Computed properties of In3NbO4 (Imm2)

In3NbO4 was derived from Tl3NbO4 (Imm2; itself a constructed crystal) by replacing Tl by In.

Method
Structure relaxed by r2SCAN in our DFT code. Also run on that structure: the hybrid HSE06 (VASP). Relaxed separately: PBEsol (our DFT code).

Computing times, on virtual CPUs of a shared AMD EPYC server
Method | k-points | One run
r2SCAN (our DFT code) | 6×6×6 | 68 s on 1 CPU
PBEsol (our DFT code) | 6×6×6 | 39 s on 1 CPU
r2SCAN (our DFT code, second run) | 6×6×6 | 51 s on 1 CPU
SCAN+rVV10 (VASP) | 6×6×6 | not given
r2SCAN0 (our DFT code) | 3×3×3 | 82 s on 1 CPU
HSE06 (VASP) | 3×3×3 | not given
One run is the wall time to compute the 8-atom cell from scratch, at fixed geometry with those k-points, plus any analysis of its bands, orbitals and charges, which differs between methods.

Properties
Property | r2SCAN | HSE06 | PBEsol
Band gap (eV) | 1.64 | 1.93 | 1.23
Formation energy (eV/atom) | −1.688 | n/a | −1.534
Volume per atom (Å³) | 18.88 | n/a | 18.51
Mean static permittivity | 23.8 | n/a | 24.4
Bulk modulus (GPa) | n/a | n/a | 26
Harmonic-mean hole mass (m_e) | n/a | n/a | 0.68

In r2SCAN the gap is indirect; the valence edge is mainly In s and O p. r2SCAN0 typically makes a semiconductor's gap 0.7 eV too wide. The hybrid r2SCAN0 in our DFT code disagrees on the band gap, giving 2.69 eV.

Stability
At 0 K, r2SCAN finds no imaginary vibration at the zone centre, though the machine-learned potential MACE-MPA-0 finds a vibration that is very soft or unstable.

Structure
The crystal is orthorhombic (Imm2). Its primitive cell in POSCAR format:
In3NbO4
1.0
-3.1287 3.9181 3.0805
3.1287 -3.9181 3.0805
3.1287 3.9181 -3.0805
O Nb In
4 1 3
Direct
0.3124 0.5262 0.2138
0.3124 0.0986 0.7862
0.4135 0.1011 0.3124
0.7887 0.1011 0.6876
0.4251 0.9251 0.5
0.9862 0.9862 0
0.6868 0.4578 0.229
0.2288 0.4578 0.771

Nb has 4 O at 1.83 to 1.92 Å.